Relaxed structures from a DFT study of Ag at the coincidence interface of Ru(0001) with β-Si3N4(0001)

They can include metastable forms and reference structures, such as a clean host or a free molecule. Learned potentials proposed many of the starting structures, and made any amorphous part.

A periodic cell (AgN96Ru149Si72), relaxed in r2SCAN with the first 67 atoms held:
318
Lattice="13.5215 0 0 -6.7608 11.71 0 0 0 24.551" pbc="T T T"
Ru 2.24 0.791 0.638
Ru 4.955 5.45 0.638
Ru -3.128 5.488 0.618
Ru -0.438 5.472 0.638
Ru 6.314 7.772 0.618
Ru -3.189 10.163 0.618
Ru 4.944 0.763 0.735
Ru -0.457 0.888 0.662
Ru -1.814 3.144 0.735
Ru 6.22 3.066 0.662
Ru 9.002 3.11 0.68
Ru 7.588 5.405 0.707
Ru -1.715 7.775 0.707
Ru 0.995 7.759 0.662
Ru 3.627 7.806 0.735
Ru -0.434 10.147 0.68
Ru -5.877 10.243 0.707
Ru 4.95 10.166 0.68
Ru 7.614 0.785 0.839
Ru 10.392 0.82 0.839
Ru 3.578 3.05 0.823
Ru 0.849 3.183 0.823
Ru 2.329 5.48 0.823
Ru -4.508 7.808 0.788
Ru 2.273 10.108 0.839
N 11.282 1.07 21.818
N 2.063 1.39 21.819
N 6.953 1.432 21.818
N 4.525 4.998 21.819
N 0.169 5.326 21.819
N 8.827 5.316 21.804
N -2.257 8.893 21.804
N 2.044 9.211 21.818
N 6.948 9.215 21.804
Si 9.543 3.704 21.879
Si -1.563 5.524 21.944
Si 5.563 6.399 21.944
Si 5.194 9.401 21.879
Si -1.219 10.318 21.879
Si -4.003 11.5 21.944
N 4.497 0.027 22.009
Si 5.221 1.648 21.953
Si -1.186 2.462 21.953
N -2.228 3.9 22.009
Si 2.723 7.603 21.953
N 4.488 7.787 22.009
N 9.013 0.001 23.216
Si 10.805 0.17 23.215
Si 7.971 1.469 23.215
N 8.974 2.833 23.203
N 2.252 3.904 23.213
Si 8.375 6.158 23.232
N -4.508 7.808 23.184
Si -2.761 8.08 23.232
Si 7.904 9.185 23.232
Si 1.502 10.075 23.215
N -0.181 10.261 23.203
N 4.724 10.329 23.203
Si 1.597 2.174 23.281
Si 4.079 4.202 23.281
Si 1.082 5.337 23.281
N -0.166 2.264 23.372
N 4.882 2.631 23.372
N -2.109 6.414 23.38
N 6.606 6.427 23.38
N 2.041 6.818 23.372
N -4.501 10.583 23.38
Ru 10.341 3.922 2.735
Ru 4.985 8.602 2.736
Ru -1.803 10.9 2.735
Ru 0.917 1.54 2.772
Ru 3.596 1.507 2.805
Ru 6.29 1.569 2.786
Ru 11.735 1.576 2.784
Ru -0.492 3.94 2.813
Ru 2.255 3.906 2.819
Ru 4.968 3.926 2.779
Ru 7.65 3.891 2.763
Ru -1.826 6.236 2.839
Ru 0.878 6.245 2.776
Ru 9.013 6.202 2.757
Ru 3.655 6.264 2.81
Ru 6.313 6.271 2.842
Ru -3.116 8.608 2.756
Ru -0.431 8.587 2.762
Ru 2.259 8.567 2.786
Ru 7.625 8.612 2.756
Ru -4.486 10.917 2.842
Ru 6.3 10.948 2.764
Ru 8.993 1.583 2.86
Ru 0.895 10.902 2.861
Ru 3.635 10.938 2.861
Ru 2.249 0.775 4.907
Ru 4.96 0.771 4.932
Ru 7.645 0.778 4.929
Ru 10.366 0.79 4.928
Ru 13.068 0.779 4.93
Ru 0.887 3.116 4.918
Ru 3.617 3.115 4.924
Ru 6.308 3.119 4.924
Ru 9.011 3.142 4.92
Ru 11.704 3.122 4.93
Ru -0.456 5.471 4.91
Ru 2.252 5.478 4.934
Ru 4.961 5.463 4.91
Ru 7.665 5.456 4.903
Ru 10.355 5.454 4.923
Ru -1.802 7.817 4.9
Ru 0.903 7.807 4.924
Ru 3.608 7.814 4.935
Ru 6.303 7.818 4.922
Ru 9.013 7.806 4.904
Ru -3.143 10.146 4.918
Ru -0.472 10.14 4.922
Ru 2.261 10.135 4.931
Ru 4.973 10.134 4.923
Ru 7.65 10.148 4.903
Ru 2.259 3.906 7.039
Ru 9.02 6.261 7.047
Ru -3.17 8.584 7.045
Ru 7.673 8.575 7.044
Ru 11.735 1.533 7.066
Ru 0.904 1.552 7.067
Ru 3.614 1.58 7.094
Ru 6.315 1.582 7.087
Ru 9.019 1.56 7.081
Ru -0.435 3.896 7.087
Ru 4.955 3.901 7.088
Ru 7.669 3.901 7.064
Ru 10.365 3.89 7.065
Ru 0.909 6.248 7.084
Ru 3.584 6.236 7.099
Ru 6.316 6.241 7.081
Ru -1.804 6.26 7.076
Ru -0.454 8.597 7.062
Ru 2.236 8.578 7.09
Ru 4.943 8.586 7.072
Ru -4.512 10.926 7.078
Ru -1.796 10.944 7.066
Ru 0.9 10.933 7.081
Ru 3.605 10.922 7.086
Ru 6.303 10.925 7.072
Ru -1.767 3.073 9.129
Ru -0.432 5.461 9.149
Ru 10.352 5.47 9.146
Ru -1.829 7.874 9.144
Ru -3.156 10.132 9.15
Ru 2.251 0.799 9.156
Ru 4.968 0.848 9.209
Ru 7.666 0.788 9.21
Ru 10.378 0.763 9.211
Ru 0.916 3.087 9.179
Ru 9.009 3.104 9.197
Ru 6.329 3.161 9.247
Ru 4.935 5.449 9.164
Ru 7.728 5.455 9.153
Ru 0.859 7.802 9.24
Ru 3.539 7.772 9.211
Ru 6.321 7.811 9.15
Ru 9.012 7.806 9.229
Ru 2.242 10.139 9.215
Ru 4.947 10.149 9.21
Ru 7.624 10.095 9.15
Ru -0.443 10.159 9.203
Ru -0.433 0.752 9.254
Ru 3.642 3.136 9.255
Ru 2.205 5.484 9.283
Ru -1.862 6.305 11.114
Ru 6.365 6.26 11.114
Ru -4.519 10.888 11.11
Ru 10.476 3.906 11.199
Ru 4.904 8.466 11.219
Ru -1.865 11.029 11.218
Ru 11.72 1.399 11.317
Ru 9.041 1.501 11.259
Ru 6.437 1.635 11.286
Ru 2.306 3.893 11.256
Ru 4.963 3.987 11.347
Ru 7.721 3.987 11.313
Ru 9.044 6.195 11.315
Ru -3.117 8.623 11.309
Ru -0.551 8.574 11.318
Ru 2.119 8.632 11.287
Ru 7.599 8.586 11.31
Ru 6.382 10.846 11.329
Ru 3.554 10.933 11.264
Ru 0.938 10.975 11.258
Ru 0.996 1.45 11.352
Ru 3.571 1.65 11.371
Ag -0.351 3.826 11.42
Ru 3.542 6.152 11.396
Ru 0.837 6.26 11.406
N 2.108 1.4 13.223
N 4.503 5.033 13.22
N 8.689 5.295 13.232
N -2.161 8.764 13.234
N 7.003 9.378 13.225
N 11.249 1.19 13.345
N 6.821 1.395 13.323
Si 5.112 1.555 13.328
Si 9.411 3.74 13.31
N 11.186 3.985 13.345
N 0.185 5.51 13.302
Si -1.547 5.627 13.297
Si 5.632 6.384 13.283
Si 2.874 7.56 13.346
N 2.147 9.114 13.329
Si 5.294 9.54 13.313
Si -1.162 10.158 13.316
Si -4.045 11.458 13.283
Si -1.269 2.552 13.373
N 4.64 7.886 13.359
N -2.25 11.568 13.356
N 2.238 3.927 14.525
Si 7.92 1.399 14.628
Si 1.567 2.311 14.617
Si 3.979 4.125 14.62
Si 8.283 6.21 14.643
N 9.007 7.816 14.582
Si -2.763 7.974 14.649
Si 7.994 9.254 14.639
Si 1.588 10.06 14.635
N 2.236 11.705 14.573
Si 10.741 0.237 14.655
N -0.186 2.511 14.722
N 4.662 2.499 14.721
N 8.949 2.837 14.702
Si 1.216 5.361 14.655
N 6.558 6.38 14.745
N -0.165 10.221 14.711
N 4.74 10.361 14.717
N -4.513 10.658 14.744
N -2.073 6.39 14.763
N 2.322 6.715 14.758
N 4.517 0.01 16.111
N 11.264 1.056 16.126
N 2.02 1.443 16.095
N 6.972 1.439 16.114
Si 5.22 1.633 16.141
Si 9.499 3.716 16.119
N 11.266 3.896 16.117
N 4.513 4.943 16.099
N 8.781 5.332 16.095
N 0.228 5.359 16.121
Si 5.542 6.383 16.147
N 4.518 7.824 16.13
N -2.251 8.852 16.098
N 2.043 9.234 16.125
N 6.989 9.258 16.093
Si 5.233 9.441 16.127
Si -1.207 10.279 16.122
Si -4.005 11.541 16.143
Si -1.21 2.475 16.154
Si -1.536 5.516 16.153
Si 2.766 7.628 16.165
N 9.012 0.005 17.539
Si 7.966 1.432 17.54
Si 1.54 2.295 17.54
N 2.254 3.911 17.527
Si 4.011 4.098 17.54
Si 8.297 6.194 17.532
N -4.508 7.811 17.523
Si -2.751 7.997 17.534
Si 7.977 9.242 17.53
Si 1.541 10.097 17.545
Si 10.769 0.197 17.55
N -0.219 2.462 17.585
N 4.739 2.489 17.582
N 8.997 2.871 17.555
Si 1.214 5.34 17.553
N -2.019 6.385 17.587
N 6.536 6.363 17.582
N 2.248 6.773 17.595
N -0.222 10.267 17.556
N 4.746 10.298 17.561
N -4.519 10.686 17.577
N 4.504 0.006 19.03
N 11.286 1.04 18.988
N 2.018 1.427 18.983
N 6.98 1.456 18.982
Si 5.219 1.624 19.026
Si -1.208 2.479 19.031
Si 9.513 3.718 18.991
N -2.25 3.907 19.032
N 4.522 4.943 18.985
N 8.777 5.328 18.97
N 0.223 5.354 18.992
Si -1.538 5.523 19.028
Si 5.549 6.382 19.025
Si 2.75 7.62 19.036
N 4.508 7.808 19.037
N -2.24 8.846 18.971
N 2.014 9.228 18.986
N 6.985 9.258 18.968
Si 5.223 9.424 18.993
Si -1.214 10.289 18.991
Si -4.012 11.527 19.023
N 9.013 0.003 20.442
Si 10.775 0.182 20.411
Si 7.975 1.439 20.408
Si 1.54 2.288 20.419
N 9.018 2.868 20.42
N 2.254 3.906 20.444
Si 4.012 4.096 20.418
Si 1.21 5.333 20.423
Si 8.297 6.196 20.398
N -4.508 7.809 20.419
Si -2.754 7.994 20.399
Si 7.976 9.236 20.398
Si 1.527 10.097 20.411
N -0.232 10.284 20.421
N 4.733 10.277 20.422
N -0.215 2.465 20.473
N 4.735 2.487 20.471
N -2.031 6.384 20.47
N 6.541 6.375 20.468
N 2.241 6.764 20.475
N -4.513 10.668 20.466

A periodic cell (AgN96Ru149Si72), relaxed in r2SCAN with the first 67 atoms held:
318
Lattice="13.5215 0 0 -6.7608 11.71 0 0 0 24.551" pbc="T T T"
Ru 2.24 0.791 0.638
Ru 4.955 5.45 0.638
Ru -3.128 5.488 0.618
Ru -0.438 5.472 0.638
Ru 6.314 7.772 0.618
Ru -3.189 10.163 0.618
Ru 4.944 0.763 0.735
Ru -0.457 0.888 0.662
Ru -1.814 3.144 0.735
Ru 6.22 3.066 0.662
Ru 9.002 3.11 0.68
Ru 7.588 5.405 0.707
Ru -1.715 7.775 0.707
Ru 0.995 7.759 0.662
Ru 3.627 7.806 0.735
Ru -0.434 10.147 0.68
Ru -5.877 10.243 0.707
Ru 4.95 10.166 0.68
Ru 7.614 0.785 0.839
Ru 10.392 0.82 0.839
Ru 3.578 3.05 0.823
Ru 0.849 3.183 0.823
Ru 2.329 5.48 0.823
Ru -4.508 7.808 0.788
Ru 2.273 10.108 0.839
N 11.282 1.07 21.818
N 2.063 1.39 21.819
N 6.953 1.432 21.818
N 4.525 4.998 21.819
N 0.169 5.326 21.819
N 8.827 5.316 21.804
N -2.257 8.893 21.804
N 2.044 9.211 21.818
N 6.948 9.215 21.804
Si 9.543 3.704 21.879
Si -1.563 5.524 21.944
Si 5.563 6.399 21.944
Si 5.194 9.401 21.879
Si -1.219 10.318 21.879
Si -4.003 11.5 21.944
N 4.497 0.027 22.009
Si 5.221 1.648 21.953
Si -1.186 2.462 21.953
N -2.228 3.9 22.009
Si 2.723 7.603 21.953
N 4.488 7.787 22.009
N 9.013 0.001 23.216
Si 10.805 0.17 23.215
Si 7.971 1.469 23.215
N 8.974 2.833 23.203
N 2.252 3.904 23.213
Si 8.375 6.158 23.232
N -4.508 7.808 23.184
Si -2.761 8.08 23.232
Si 7.904 9.185 23.232
Si 1.502 10.075 23.215
N -0.181 10.261 23.203
N 4.724 10.329 23.203
Si 1.597 2.174 23.281
Si 4.079 4.202 23.281
Si 1.082 5.337 23.281
N -0.166 2.264 23.372
N 4.882 2.631 23.372
N -2.109 6.414 23.38
N 6.606 6.427 23.38
N 2.041 6.818 23.372
N -4.501 10.583 23.38
Ru 10.34 3.92 2.734
Ru 4.985 8.605 2.738
Ru -1.804 10.9 2.736
Ru 0.916 1.542 2.775
Ru 3.595 1.509 2.807
Ru 6.29 1.57 2.788
Ru 11.735 1.576 2.796
Ru -0.492 3.94 2.802
Ru 2.253 3.904 2.82
Ru 4.968 3.926 2.779
Ru 7.653 3.889 2.763
Ru -1.824 6.236 2.84
Ru 0.879 6.245 2.779
Ru 9.012 6.202 2.757
Ru 3.658 6.265 2.808
Ru 6.313 6.271 2.843
Ru -3.115 8.608 2.756
Ru -0.431 8.588 2.762
Ru 2.259 8.567 2.785
Ru 7.625 8.613 2.757
Ru -4.487 10.917 2.841
Ru 6.301 10.947 2.762
Ru 8.994 1.584 2.86
Ru 0.895 10.902 2.861
Ru 3.636 10.939 2.859
Ru 2.25 0.777 4.91
Ru 4.961 0.772 4.932
Ru 7.644 0.78 4.931
Ru 10.367 0.793 4.932
Ru 13.067 0.784 4.927
Ru 0.888 3.116 4.934
Ru 3.617 3.116 4.927
Ru 6.31 3.12 4.926
Ru 9.015 3.143 4.929
Ru 11.708 3.123 4.931
Ru -0.451 5.469 4.907
Ru 2.254 5.478 4.927
Ru 4.963 5.463 4.911
Ru 7.666 5.457 4.905
Ru 10.355 5.456 4.916
Ru -4.508 7.808 4.902
Ru -1.799 7.815 4.9
Ru 0.904 7.807 4.925
Ru 3.61 7.815 4.935
Ru 6.303 7.819 4.923
Ru -3.144 10.147 4.918
Ru -0.471 10.14 4.922
Ru 2.261 10.133 4.929
Ru 4.973 10.135 4.935
Ru 7.651 10.147 4.903
Ru 9.022 6.262 7.043
Ru -3.168 8.585 7.039
Ru 7.675 8.578 7.047
Ru 11.731 1.546 7.096
Ru 0.909 1.567 7.078
Ru 3.611 1.581 7.093
Ru 6.317 1.583 7.088
Ru 9.013 1.565 7.078
Ru -0.432 3.897 7.078
Ru 2.254 3.904 7.051
Ru 4.957 3.902 7.09
Ru 7.675 3.898 7.072
Ru 10.371 3.893 7.063
Ru 0.91 6.244 7.088
Ru 3.592 6.237 7.093
Ru 6.318 6.239 7.08
Ru -1.799 6.256 7.079
Ru -0.45 8.596 7.06
Ru 2.236 8.579 7.087
Ru 4.944 8.594 7.079
Ru -4.512 10.926 7.083
Ru -1.792 10.945 7.067
Ru 0.898 10.932 7.084
Ru 3.605 10.913 7.074
Ru 6.309 10.919 7.062
Ru 10.353 5.477 9.138
Ru 6.324 7.81 9.148
Ru -1.824 7.869 9.146
Ru -3.146 10.132 9.145
Ru -0.424 0.744 9.208
Ru 10.352 0.749 9.174
Ru 2.253 0.802 9.161
Ru 7.667 0.795 9.208
Ru 4.968 0.851 9.208
Ru -1.745 3.097 9.165
Ru 9.029 3.105 9.218
Ru 6.329 3.16 9.248
Ru 4.943 5.45 9.165
Ru -0.423 5.455 9.16
Ru 7.73 5.455 9.151
Ru -4.503 7.805 9.228
Ru 0.863 7.799 9.244
Ru 3.543 7.771 9.208
Ru 2.243 10.139 9.207
Ru 7.624 10.095 9.152
Ru -0.444 10.153 9.203
Ru 4.946 10.166 9.23
Ru 0.889 3.09 9.266
Ru 3.639 3.139 9.259
Ru 2.226 5.482 9.262
Ru -1.834 6.289 11.106
Ru 6.367 6.261 11.115
Ru -4.505 10.873 11.11
Ru 10.5 3.943 11.205
Ru 4.902 8.466 11.216
Ru -1.865 11.033 11.217
Ru 1.021 1.503 11.347
Ru 9.006 1.516 11.278
Ru 6.444 1.635 11.282
Ru 2.259 3.901 11.254
Ru 7.702 3.997 11.33
Ru 9.055 6.182 11.301
Ru -3.11 8.636 11.307
Ru -0.544 8.566 11.319
Ru 7.608 8.587 11.299
Ru 2.133 8.655 11.277
Ru 3.514 10.862 11.3
Ru 0.925 10.974 11.255
Ag 11.754 1.399 11.361
Ru 3.571 1.652 11.373
Ru -0.33 3.906 11.408
Ru 4.973 3.987 11.356
Ru 0.822 6.208 11.361
Ru 3.55 6.154 11.384
Ru 6.425 10.802 11.353
N 2.099 1.397 13.229
N 4.509 5.036 13.222
N 0.147 5.295 13.227
N 8.663 5.288 13.216
N -2.161 8.774 13.228
N 6.992 9.393 13.217
N 6.823 1.38 13.322
Si 5.116 1.552 13.326
Si 9.376 3.721 13.306
Si -1.585 5.612 13.282
Si 5.628 6.393 13.282
Si 2.866 7.564 13.325
N 2.181 9.145 13.316
Si 5.275 9.553 13.314
Si -1.157 10.164 13.311
Si -4.049 11.457 13.283
N 11.247 1.299 13.443
Si -1.224 2.644 13.383
N 11.131 4.007 13.352
N 4.635 7.893 13.358
N -2.253 11.569 13.355
N 2.256 3.912 14.522
N 9.006 0.005 14.579
Si 7.916 1.397 14.633
Si 1.57 2.304 14.628
Si 3.992 4.12 14.617
Si 1.202 5.308 14.621
Si 8.276 6.21 14.633
N 9.004 7.815 14.572
Si -2.763 7.981 14.642
Si 7.986 9.255 14.633
Si 1.598 10.074 14.63
Si 10.753 0.269 14.673
N 4.672 2.496 14.72
N 8.915 2.847 14.712
N -2.048 6.403 14.749
N 6.554 6.388 14.744
N 2.263 6.714 14.719
N -0.16 10.222 14.706
N 4.74 10.377 14.723
N -4.516 10.655 14.744
N -0.171 2.538 14.756
N 4.516 0.006 16.109
N 2.024 1.436 16.102
N 6.969 1.427 16.118
Si 5.22 1.627 16.142
Si 9.491 3.718 16.118
N 11.26 3.897 16.112
N 4.51 4.944 16.097
N 0.226 5.349 16.098
N 8.781 5.338 16.088
Si -1.537 5.514 16.144
Si 5.535 6.386 16.144
Si 2.742 7.62 16.142
N 4.498 7.819 16.112
N -2.252 8.852 16.093
N 2.038 9.233 16.116
N 6.981 9.252 16.09
Si 5.222 9.441 16.124
Si -1.204 10.277 16.117
Si -4.005 11.535 16.145
N 11.268 1.059 16.159
Si -1.21 2.475 16.166
N 9.011 0.002 17.544
Si 7.965 1.428 17.541
Si 1.538 2.292 17.544
N 2.252 3.908 17.522
Si 4.009 4.096 17.538
Si 1.209 5.335 17.539
Si 8.295 6.196 17.527
N -4.51 7.811 17.518
Si -2.752 7.997 17.529
Si 7.972 9.24 17.527
Si 1.54 10.093 17.541
Si 10.768 0.192 17.564
N -0.219 2.465 17.597
N 4.738 2.487 17.581
N 8.991 2.872 17.555
N -2.018 6.384 17.579
N 6.531 6.365 17.578
N 2.239 6.77 17.58
N -0.223 10.263 17.554
N 4.74 10.291 17.564
N -4.521 10.682 17.578
N 4.503 0.004 19.028
N 11.286 1.037 18.999
N 2.018 1.425 18.986
N 6.978 1.453 18.983
Si 5.218 1.623 19.026
Si -1.21 2.478 19.037
Si 9.51 3.718 18.989
N -2.253 3.906 19.031
N 4.519 4.941 18.983
N 8.775 5.329 18.966
N 0.221 5.353 18.983
Si -1.539 5.522 19.023
Si 5.547 6.379 19.023
Si 2.746 7.616 19.027
N 4.505 7.803 19.032
N -2.241 8.844 18.968
N 2.011 9.224 18.982
N 6.983 9.255 18.968
Si 5.22 9.419 18.994
Si -1.215 10.287 18.989
Si -4.013 11.525 19.023
N 9.012 0 20.444
Si 10.774 0.179 20.416
Si 7.975 1.438 20.408
Si 1.539 2.288 20.42
N 9.016 2.868 20.42
N 2.252 3.906 20.442
Si 4.011 4.096 20.418
Si 1.208 5.333 20.418
Si 8.296 6.196 20.397
N -4.508 7.808 20.418
Si -2.753 7.994 20.397
Si 7.975 9.235 20.397
Si 1.526 10.094 20.409
N -0.233 10.282 20.419
N 4.731 10.272 20.423
N -0.215 2.466 20.476
N 4.735 2.487 20.471
N -2.03 6.383 20.467
N 6.54 6.374 20.467
N 2.239 6.764 20.471
N -4.513 10.667 20.466

A slab (AgN96Ru150Si72), relaxed in r2SCAN with the first 67 atoms held:
319
Lattice="13.5215 0 0 -6.7608 11.71 0 0 0 35.77" pbc="T T F"
N 11.282 1.07 15.294
N 2.063 1.39 15.295
N 6.953 1.432 15.294
N 4.525 4.998 15.295
N 0.169 5.326 15.295
N 8.827 5.316 15.28
N -2.257 8.893 15.28
N 2.044 9.211 15.294
N 6.948 9.215 15.28
Si 5.221 1.648 15.429
Si -1.186 2.462 15.429
Si 9.543 3.704 15.356
Si -1.563 5.524 15.421
Si 5.563 6.399 15.421
Si 2.723 7.604 15.429
Si 5.194 9.401 15.356
Si -1.219 10.318 15.356
Si -4.003 11.5 15.421
N 4.496 0.027 15.486
N -2.228 3.9 15.486
N 4.488 7.787 15.486
N 9.013 0.001 16.692
Si 10.805 0.17 16.692
Si 7.971 1.469 16.692
N 8.974 2.833 16.679
N 2.252 3.904 16.69
Si 8.375 6.158 16.708
N -4.508 7.808 16.66
Si -2.761 8.08 16.708
Si 7.904 9.185 16.708
Si 1.502 10.075 16.692
N -0.181 10.261 16.679
N 4.724 10.329 16.679
Si 1.597 2.174 16.758
N -0.166 2.264 16.848
N 4.882 2.631 16.848
Si 4.079 4.202 16.758
Si 1.082 5.337 16.758
N 2.041 6.818 16.848
N -2.109 6.414 16.856
N 6.606 6.427 16.856
N -4.501 10.583 16.856
Ru -3.128 5.488 18.645
Ru 6.313 7.772 18.645
Ru -3.189 10.163 18.645
Ru 2.24 0.791 18.666
Ru -0.457 0.888 18.69
Ru 6.22 3.066 18.69
Ru 9.002 3.11 18.708
Ru 4.955 5.45 18.666
Ru 7.588 5.405 18.734
Ru -0.438 5.472 18.666
Ru -1.716 7.775 18.734
Ru 0.995 7.76 18.69
Ru -0.434 10.147 18.708
Ru -5.877 10.243 18.734
Ru 4.95 10.166 18.708
Ru 4.944 0.763 18.763
Ru 3.578 3.05 18.85
Ru -1.814 3.144 18.763
Ru 0.849 3.183 18.85
Ru 2.329 5.48 18.85
Ru -4.508 7.808 18.815
Ru 3.627 7.806 18.763
Ru 7.614 0.785 18.866
Ru 10.392 0.82 18.866
Ru 2.272 10.108 18.866
Ag 6.733 3.981 6.258
N 4.529 0.007 6.501
N -2.239 3.914 6.495
N 4.514 7.782 6.497
N 11.243 1.08 6.687
N 2.074 1.436 6.7
N 6.959 1.625 6.702
N 4.607 4.888 6.721
N 8.713 5.249 6.705
N 0.235 5.319 6.695
N -2.257 8.859 6.683
N 2.043 9.211 6.702
N 6.973 9.221 6.688
Si 5.5 6.287 6.753
Si 2.819 0.04 6.948
Si 12.094 2.412 6.939
Si -1.343 5.357 6.943
Si 5.387 9.228 6.928
Si -1.438 10.21 6.934
Si 5.359 1.469 6.968
Si 9.607 3.919 6.962
Si 2.84 7.84 6.955
N 8.999 0.006 8.037
Si 10.763 0.184 8.036
N -4.5 7.794 8.043
Si -2.755 7.989 8.04
Si 7.975 9.222 8.037
Si 1.545 10.091 8.043
Si 7.987 1.437 8.07
Si 1.549 2.294 8.056
N -0.229 2.515 8.146
N 2.256 3.905 8.072
Si 3.999 4.09 8.087
Si 1.228 5.33 8.058
Si 8.282 6.204 8.073
N -2.075 6.329 8.136
N 4.696 10.247 8.124
N -0.234 10.358 8.128
N -4.452 10.647 8.144
N 4.662 2.424 8.189
N 9.094 2.832 8.167
N 6.534 6.431 8.166
N 2.326 6.734 8.152
N -2.244 3.901 9.544
N 4.507 7.819 9.547
N 11.293 0.999 9.555
N 1.979 1.425 9.57
N 7 1.475 9.563
Si 5.236 1.614 9.648
Si -1.215 2.441 9.62
Si 9.508 3.735 9.631
N 4.53 4.913 9.576
N 8.753 5.327 9.563
N 0.248 5.383 9.566
Si -1.507 5.523 9.621
Si 5.538 6.367 9.6
Si 2.741 7.636 9.623
N -2.219 8.802 9.55
N 1.977 9.232 9.56
N 7.011 9.284 9.553
Si 5.25 9.434 9.6
Si -1.22 10.257 9.607
Si -4.034 11.538 9.623
N -2.257 11.704 9.55
N 9.014 -0.001 10.998
Si 10.772 0.184 11.003
Si 7.976 1.424 11.012
Si 1.535 2.291 11.015
N -0.228 2.465 11.042
N 9.012 2.864 11.032
N 2.252 3.904 11.01
Si 4.007 4.094 11.021
Si 1.218 5.334 11.014
Si 8.289 6.197 11.004
N -2.022 6.374 11.037
N 6.528 6.371 11.037
N 2.252 6.771 11.044
N -4.507 7.806 10.986
Si -2.753 7.988 10.997
Si 7.977 9.234 10.998
Si 1.536 10.095 11.004
N -0.228 10.277 11.02
N 4.74 10.282 11.019
N -4.51 10.672 11.042
N 4.734 2.475 11.057
N 11.287 1.032 12.443
N 6.983 1.454 12.447
N 8.77 5.327 12.438
N -2.238 8.837 12.432
N 2.007 9.225 12.444
N 6.986 9.257 12.434
N 4.503 0.003 12.487
N 2.01 1.421 12.454
Si 5.222 1.619 12.511
Si -1.212 2.473 12.501
Si 9.512 3.721 12.476
N -2.252 3.906 12.485
N 4.523 4.938 12.457
N 0.224 5.356 12.452
Si -1.534 5.52 12.497
Si 5.547 6.378 12.494
Si 2.748 7.619 12.502
N 4.506 7.805 12.487
Si 5.224 9.419 12.466
Si -1.218 10.283 12.468
Si -4.014 11.525 12.499
N 9.014 0 13.903
Si 10.777 0.183 13.885
Si 7.975 1.434 13.889
Si 1.539 2.286 13.899
N -0.219 2.464 13.936
N 4.735 2.486 13.941
N 9.018 2.866 13.892
N 2.252 3.904 13.911
Si 4.01 4.097 13.9
Si 1.208 5.332 13.899
Si 8.296 6.196 13.878
N -2.031 6.381 13.932
N 6.539 6.376 13.933
N 2.24 6.765 13.937
N -4.508 7.808 13.883
Si -2.753 7.994 13.876
Si 7.974 9.234 13.876
Si 1.53 10.093 13.886
N -0.232 10.282 13.888
N 4.733 10.274 13.887
N -4.511 10.666 13.933
Ru 0.914 1.538 20.808
Ru 3.591 1.502 20.829
Ru 6.286 1.565 20.815
Ru 11.733 1.575 20.816
Ru -0.495 3.942 20.829
Ru 4.968 3.925 20.808
Ru 7.648 3.887 20.794
Ru 10.34 3.92 20.768
Ru 0.873 6.242 20.807
Ru 9.008 6.202 20.79
Ru 3.661 6.261 20.829
Ru -3.117 8.603 20.791
Ru -0.434 8.584 20.794
Ru 2.259 8.563 20.817
Ru 4.985 8.599 20.769
Ru 7.627 8.61 20.79
Ru -1.807 10.896 20.767
Ru 6.304 10.945 20.793
Ru 8.991 1.58 20.888
Ru 2.252 3.901 20.853
Ru -1.828 6.235 20.872
Ru 6.312 6.27 20.872
Ru -4.49 10.912 20.871
Ru 0.894 10.898 20.887
Ru 3.634 10.936 20.889
Ru 2.248 0.774 22.945
Ru 0.883 3.118 22.949
Ru 3.617 3.111 22.948
Ru -0.456 5.471 22.944
Ru 2.256 5.482 22.948
Ru 4.964 5.465 22.944
Ru 7.664 5.461 22.939
Ru 10.348 5.46 22.947
Ru -1.802 7.811 22.941
Ru 6.311 7.824 22.947
Ru -3.144 10.14 22.947
Ru 7.656 10.149 22.94
Ru 4.962 0.764 22.965
Ru 7.645 0.776 22.958
Ru 10.369 0.796 22.958
Ru 13.065 0.784 22.954
Ru 6.306 3.118 22.953
Ru 9.012 3.144 22.954
Ru 11.701 3.128 22.964
Ru 0.906 7.809 22.953
Ru 3.616 7.819 22.965
Ru 9.013 7.807 22.959
Ru -0.471 10.138 22.955
Ru 2.265 10.14 22.957
Ru 4.976 10.14 22.955
Ru 0.903 1.561 25.111
Ru 3.601 1.559 25.109
Ru 6.306 1.563 25.114
Ru 9.011 1.56 25.113
Ru 11.722 1.56 25.115
Ru -0.451 3.904 25.109
Ru 2.252 3.901 25.087
Ru 4.954 3.903 25.111
Ru 7.659 3.904 25.107
Ru 10.362 3.905 25.112
Ru -1.807 6.244 25.115
Ru 0.899 6.24 25.111
Ru 3.606 6.24 25.11
Ru 6.31 6.246 25.114
Ru 9.01 6.242 25.103
Ru -3.155 8.584 25.102
Ru -0.453 8.583 25.107
Ru 2.251 8.579 25.114
Ru 4.961 8.587 25.113
Ru 7.661 8.587 25.102
Ru -4.507 10.924 25.116
Ru -1.806 10.922 25.113
Ru 0.901 10.925 25.115
Ru 3.605 10.928 25.115
Ru 6.311 10.928 25.109
Ru -0.449 0.778 27.248
Ru 2.252 0.778 27.237
Ru 4.955 0.776 27.25
Ru 7.661 0.777 27.24
Ru 10.365 0.777 27.24
Ru 0.9 3.12 27.241
Ru 3.604 3.118 27.241
Ru 6.307 3.121 27.248
Ru 9.011 3.121 27.241
Ru -0.453 5.46 27.236
Ru 2.253 5.461 27.24
Ru 4.956 5.461 27.236
Ru 7.662 5.463 27.239
Ru 10.363 5.463 27.242
Ru -1.807 7.804 27.24
Ru 0.898 7.801 27.249
Ru 6.311 7.804 27.242
Ru -3.157 10.142 27.242
Ru -0.452 10.143 27.241
Ru 2.252 10.145 27.241
Ru 4.958 10.146 27.241
Ru 7.661 10.143 27.24
Ru 11.717 3.121 27.251
Ru 3.606 7.803 27.251
Ru 9.013 7.803 27.253
Ru 0.899 1.561 29.289
Ru 3.605 1.556 29.288
Ru 6.309 1.559 29.288
Ru 9.012 1.557 29.288
Ru 11.718 1.556 29.288
Ru -0.453 3.899 29.288
Ru 2.253 3.899 29.281
Ru 4.953 3.897 29.288
Ru 7.662 3.9 29.287
Ru 10.363 3.902 29.287
Ru -1.803 6.241 29.293
Ru 0.903 6.24 29.288
Ru 3.604 6.242 29.288
Ru 6.307 6.241 29.293
Ru 9.012 6.241 29.29
Ru -3.156 8.583 29.29
Ru -0.454 8.584 29.288
Ru 2.25 8.581 29.288
Ru 4.96 8.584 29.288
Ru 7.66 8.583 29.29
Ru -4.509 10.927 29.294
Ru -1.806 10.923 29.288
Ru 0.901 10.926 29.288
Ru 3.603 10.927 29.289
Ru 6.31 10.923 29.287
